Relaxed point defects in BiNb2O6 (C2/c)

Each is one defect in a periodic cell, named by the atoms that it adds and removes. Nearby atoms may have rearranged, and its site needn't be the most stable one. Unless it was free, the lattice is the bulk crystal's, which may come from another functional.

One O vacancy (Bi8Nb16O47, net moment 3.8 μB), relaxed in r2SCAN:
71
Lattice="-8.3612 -2.483 -5.6334 -8.4636 -2.483 5.548 -8.4124 7.449 -0.0427" pbc="T T T"
O -15.515 4.619 -5.055
Nb -13.88 3.842 -4.63
Bi -8.356 -1.339 -4.259
Nb -11.212 1.332 -3.812
O -13.088 0.323 -3.7
O -17.917 4.53 -3.428
O -9.532 2.144 -3.305
O -14.484 2.712 -3.26
O -10.707 -0.169 -2.482
O -19.109 2.322 -2.485
O -15.648 0.456 -2.443
O -10.834 4.725 -2.395
O -7.199 -2.037 -2.262
O -12.103 -2.788 -2.079
O -3.647 -0.256 -1.964
O -12.128 2.156 -2.029
Nb -14.063 -3.857 -1.905
Nb -13.918 1.25 -1.912
Nb -5.47 -1.225 -1.826
Bi -16.757 -1.121 -1.513
Bi -16.793 3.835 -1.518
Bi -8.33 1.342 -1.442
Nb -11.365 -1.289 -1.126
Nb -19.596 1.349 -0.959
Nb -11.34 3.668 -0.965
O -13.118 -0.308 -0.949
O -21.521 2.182 -0.927
O -13.185 4.666 -0.855
O -4.686 2.226 -0.832
O -9.613 -2.056 -0.696
O -18.049 0.323 -0.707
O -14.505 -2.784 -0.469
O -14.498 2.291 -0.495
O -9.565 2.848 -0.546
O -6.038 -0.157 -0.43
O -19.184 -2.17 0.29
O -15.55 -0.564 0.308
O -10.719 0.17 0.327
O -18.993 2.679 0.336
O -7.212 2.075 0.423
O -10.783 5.122 0.361
O -15.787 4.413 0.48
O -12.095 -2.147 0.687
O -3.702 0.342 0.808
O -20.494 0.352 0.754
O -12.154 2.752 0.769
Nb -13.91 -1.275 0.915
Nb -14.034 3.766 0.901
Nb -5.501 1.22 1.016
Bi -8.41 3.634 1.268
Bi -8.965 -1.587 1.47
Bi -16.683 1.398 1.539
Nb -11.305 1.241 1.727
Nb -11.316 6.193 1.776
O -13.1 0.262 1.879
O -21.538 2.805 1.873
Nb -19.523 3.843 1.866
O -13.192 5.241 1.888
O -9.615 2.105 2.171
O -14.533 -2.302 2.333
O -14.552 2.592 2.271
O -6.111 0.217 2.428
O -10.7 -0.125 3.121
O -15.559 0.355 3.192
O -15.693 5.253 3.237
O -12.162 2.203 3.537
Bi -17.261 3.46 3.706
Nb -13.861 1.293 3.788
Nb -11.283 -1.201 4.582
O -9.641 -1.834 5.142
O -14.517 2.275 5.167
